Relaxed surfaces of Sr2KRuNb2O9 (P2/m)

Miller indices refer to the conventional cell with roughly a = 11.9 Å, b = 4.0 Å, c = 8.0 Å, beta = 90.1°. A slab's termination, or an adsorbate's site, needn't be the most stable one. Unless it was free, the lattice is the bulk crystal's, which may come from another functional.

A (100) slab (2 K, 4 Nb, 18 O, 2 Ru and 4 Sr atoms), relaxed in PBEsol with the first 10 atoms held:
30
Lattice="3.949 0 0 0 7.9372 0 0 0 25.6679" pbc="T T F"
Ru 0 0.022 11.845
O 1.974 0.08 11.793
O 0 2.034 11.813
O 1.974 3.939 11.776
Nb 0 4.014 11.804
O 0 5.941 11.767
Sr 1.974 1.92 13.719
O 0 0.101 13.849
O 0 3.916 13.809
K 1.974 6.028 13.755
O 1.974 0.05 7.8
O 0 2.113 7.764
O 1.974 4.067 7.808
Ru 0 0.06 7.889
Nb 0 4.012 7.922
O 0 5.982 8.007
Sr 1.974 6.22 9.719
O 0 0.395 9.829
Sr 1.974 1.915 9.755
O 0 3.935 9.796
O 0 5.968 15.716
Nb 0 0.023 15.829
O 1.974 0.034 15.818
O 1.974 3.986 15.808
O 0 2.014 15.879
Nb 0 3.986 15.867
Sr 1.974 5.995 17.563
O 0 7.698 17.746
O 0 4.244 17.761
K 1.974 1.985 17.885

A (100) slab (2 K, 4 Nb, 18 O, 2 Ru and 4 Sr atoms), relaxed in PBEsol with the first 10 atoms held:
30
Lattice="3.949 0 0 0 7.9372 0 0 0 25.6076" pbc="T T F"
O 0 0.016 11.816
Sr 1.974 1.807 11.808
O 0 3.984 11.816
Sr 1.974 6.162 11.824
Ru 0 0.022 13.849
O 1.974 0.08 13.796
O 0 2.034 13.816
O 1.974 3.939 13.779
Nb 0 4.014 13.807
O 0 5.941 13.77
K 1.974 1.838 7.771
O 0 7.703 7.83
O 0 4.234 7.859
Sr 1.974 6.101 8.08
Nb 0 3.955 9.707
Ru 0 0.008 9.767
O 0 2.02 9.762
O 1.974 4.031 9.88
O 1.974 7.914 9.86
O 0 5.958 9.951
Sr 1.974 1.932 15.673
K 1.974 5.998 15.762
O 0 0.058 15.876
O 0 3.892 15.864
Nb 0 3.965 17.733
Nb 0 7.922 17.709
O 1.974 3.931 17.831
O 1.974 0.022 17.921
O 0 1.984 17.904
O 0 5.94 17.945

A (010) slab (6 K, 12 Nb, 54 O, 6 Ru and 12 Sr atoms), relaxed in PBEsol with the first 30 atoms held:
90
Lattice="7.9372 0 0 0.0157 11.981 0 0 0 25.4324" pbc="T T F"
Sr 6.146 0.008 11.729
O 0.064 1.98 11.729
O 3.923 1.964 11.729
Sr 1.905 3.906 11.729
K 6.012 3.942 11.729
O 0.008 5.99 11.729
O 3.976 5.99 11.729
K 1.941 8.039 11.729
Sr 6.048 8.075 11.729
O 4.03 10.017 11.729
O 7.889 10.001 11.729
Sr 1.807 11.973 11.729
O 0 0 13.703
O 3.969 0 13.703
Ru 0.007 2.033 13.703
O 2.019 2 13.703
Nb 3.999 1.991 13.703
O 5.925 1.954 13.703
O 0.085 4.036 13.703
O 3.9 3.996 13.703
Nb 0.008 5.99 13.703
O 2.007 5.969 13.703
Nb 3.976 5.99 13.703
O 5.946 6.012 13.703
O 7.868 7.945 13.703
O 4.053 7.985 13.703
Ru 7.946 9.948 13.703
O 2.028 10.027 13.703
Nb 3.954 9.99 13.703
O 5.934 9.981 13.703
K 6.021 3.933 7.694
O 0.008 5.99 7.734
K 1.932 8.048 7.694
O 0.129 1.901 7.784
O 3.724 1.933 7.777
O 3.976 5.99 7.751
O 4.229 10.048 7.777
O 7.824 10.08 7.784
Sr 1.866 3.815 7.99
Sr 6.086 8.166 7.99
Sr 1.797 0.055 8.075
Sr 6.156 11.926 8.075
Nb 0.008 5.99 9.617
Nb 3.976 5.99 9.6
Nb 3.999 2.004 9.661
O 5.923 1.96 9.679
O 0.066 4.029 9.714
O 3.896 3.989 9.717
O 2.006 5.945 9.742
O 5.947 6.036 9.742
O 4.057 7.992 9.717
O 7.887 7.952 9.714
O 2.03 10.021 9.679
Nb 3.954 9.977 9.661
O 0 0 9.83
O 3.969 0 9.758
O 1.998 1.998 9.833
Ru 7.936 2.033 9.767
Ru 0.017 9.948 9.767
O 5.955 9.983 9.833
Sr 1.83 0.008 15.733
O 0.267 2.007 15.668
O 3.924 1.958 15.716
K 6.041 3.908 15.735
K 1.912 8.073 15.735
O 4.029 10.023 15.716
O 7.686 9.974 15.668
Sr 6.123 11.973 15.733
Sr 1.883 3.858 15.801
O 0.008 5.99 15.763
O 3.976 5.99 15.759
Sr 6.07 8.123 15.801
O 5.913 1.948 17.632
Ru 7.926 1.922 17.617
Nb 3.982 1.986 17.6
Nb 0.008 5.99 17.635
Nb 3.976 5.99 17.609
O 2.04 10.033 17.632
Nb 3.971 9.995 17.6
Ru 0.027 10.059 17.617
O 3.969 0 17.704
O 2.038 1.972 17.681
O 0.037 4.03 17.696
O 3.94 4.002 17.7
O 4.013 7.979 17.7
O 7.916 7.951 17.696
O 5.915 10.009 17.681
O 0 0 17.816
O 2.014 5.986 17.862
O 5.939 5.995 17.862

A (001) slab (4 K, 8 Nb, 36 O, 4 Ru and 8 Sr atoms), relaxed in PBEsol with the first 29 atoms held:
60
Lattice="3.949 0 0 0 11.981 0 0 0 29.5557" pbc="T T F"
K 1.974 3.929 11.726
Sr 1.974 8.062 11.696
O 0 1.941 11.811
O 0 5.999 11.795
O 0 9.968 11.812
Nb 0 1.975 13.737
O 0 7.97 13.691
O 1.974 10.002 13.717
O 1.974 1.948 13.812
O 0 3.98 13.839
Nb 0 5.975 13.765
O 1.974 5.975 13.765
Nb 0 9.974 13.792
O 0 11.965 13.765
O 0 1.982 15.717
O 0 5.951 15.734
O 0 10.009 15.718
Sr 1.974 3.888 15.833
K 1.974 8.021 15.803
Sr 1.974 11.954 15.942
Ru 0 2.012 17.729
O 1.974 1.96 17.671
O 0 4.015 17.653
Nb 0 5.97 17.733
O 1.974 5.97 17.733
Ru 0 9.927 17.737
O 0 11.96 17.733
O 0 7.924 17.813
O 1.974 9.98 17.795
K 1.974 8.182 7.731
O 0 2.035 7.797
O 0 5.793 7.787
O 0 10.241 7.817
Sr 1.974 3.795 8.059
Sr 1.974 11.935 8.08
Nb 0 6.001 9.634
Ru 0 10.007 9.75
O 1.974 1.916 9.783
Ru 0 1.991 9.78
O 0 3.988 9.754
O 1.974 5.995 9.805
O 0 7.976 9.761
O 0 -0.001 9.905
O 1.974 10.042 9.856
Sr 1.974 11.974 11.642
Sr 1.974 0.032 19.415
Sr 1.974 7.997 19.591
K 1.974 3.944 19.671
O 0 9.945 19.749
O 0 1.97 19.758
O 0 6.008 19.79
Nb 0 1.99 21.58
Nb 0 5.957 21.647
Nb 0 9.985 21.577
O 0 7.983 21.742
O 0 11.957 21.736
O 1.974 1.958 21.83
O 0 3.987 21.838
O 1.974 6.016 21.774
O 1.974 9.962 21.782

A (110) slab (6 K, 12 Nb, 54 O, 6 Ru and 12 Sr atoms), relaxed in PBEsol with the first 36 atoms held:
90
Lattice="7.9372 0 0 0.0157 12.615 0 0 0 26.8066" pbc="T T F"
K 1.941 5.781 11.531
Sr 6.048 5.815 11.542
O 2.034 12.042 11.515
Nb 4.014 12.034 11.512
O 5.941 11.998 11.501
Ru 0.022 12.073 11.526
O 3.9 1.323 12.14
O 7.889 7.644 12.145
O 4.03 7.66 12.15
O 0.085 1.361 12.153
Nb 0.008 3.217 12.764
O 2.007 3.197 12.758
Nb 3.976 3.217 12.764
O 5.946 3.237 12.771
Sr 1.807 9.517 12.762
Sr 6.162 9.532 12.767
O 4.053 5.111 13.389
O 7.868 5.074 13.376
O 0.08 11.405 13.384
O 3.939 11.389 13.379
Sr 1.905 0.619 13.987
K 6.012 0.653 13.998
Ru 0.009 6.976 14.003
Nb 3.954 7.016 14.017
O 5.934 7.007 14.014
O 2.028 7.051 14.028
O 0.008 2.599 14.64
O 3.976 2.599 14.64
O 0.016 8.906 14.64
O 3.984 8.906 14.64
K 1.941 4.545 15.281
Sr 6.048 4.579 15.292
Ru 0.022 10.837 15.276
O 2.034 10.806 15.266
Nb 4.014 10.797 15.263
O 5.941 10.762 15.251
K 1.931 7.294 7.821
Sr 6.07 7.325 8.096
O 0.271 2.759 8.354
O 4.161 9.086 8.449
O 7.849 9.051 8.388
O 3.803 2.701 8.467
O 5.957 4.648 8.515
O 2.038 4.786 8.759
Nb 3.942 4.391 9.039
Nb 7.926 4.419 9.003
Sr 1.841 10.673 9.294
Sr 6.14 10.728 9.297
O 7.86 6.391 9.435
O 4.131 6.466 9.363
O 3.873 12.347 9.623
O 0.126 12.455 9.58
K 6.013 1.665 9.805
Sr 1.894 1.536 9.891
Ru 0.024 8.244 10.238
O 2.034 8.291 10.212
Nb 3.954 8.31 10.189
O 5.955 8.279 10.326
O 7.815 3.972 10.798
O 4.083 4.047 10.857
O 0.034 10.111 11.024
O 3.969 10.07 11.055
O 0.132 0.128 15.848
O 7.692 6.42 15.858
O 3.911 12.605 15.937
O 4.005 6.552 15.972
Sr 6.017 8.258 16.184
O 2.031 1.956 16.418
Sr 1.789 8.264 16.413
O 5.927 2.03 16.529
Nb 7.925 1.985 16.73
Nb 3.965 1.955 16.756
O 7.921 3.895 17.126
O 3.999 9.766 17.07
O 3.979 3.941 17.25
O 0.134 10.309 17.195
Nb 3.955 5.792 17.721
O 5.89 5.826 17.745
Ru 7.934 5.834 17.667
O 2.027 5.885 17.683
Sr 1.931 12.17 17.802
O 0.161 1.181 18.359
O 3.83 1.151 18.359
O 7.94 7.591 18.428
Ru 7.279 9.283 18.545
O 3.932 7.509 18.865
Nb 4.307 9.37 18.901
K 5.972 0.239 19.4
O 3.02 10.441 19.518
O 5.93 10.003 19.72
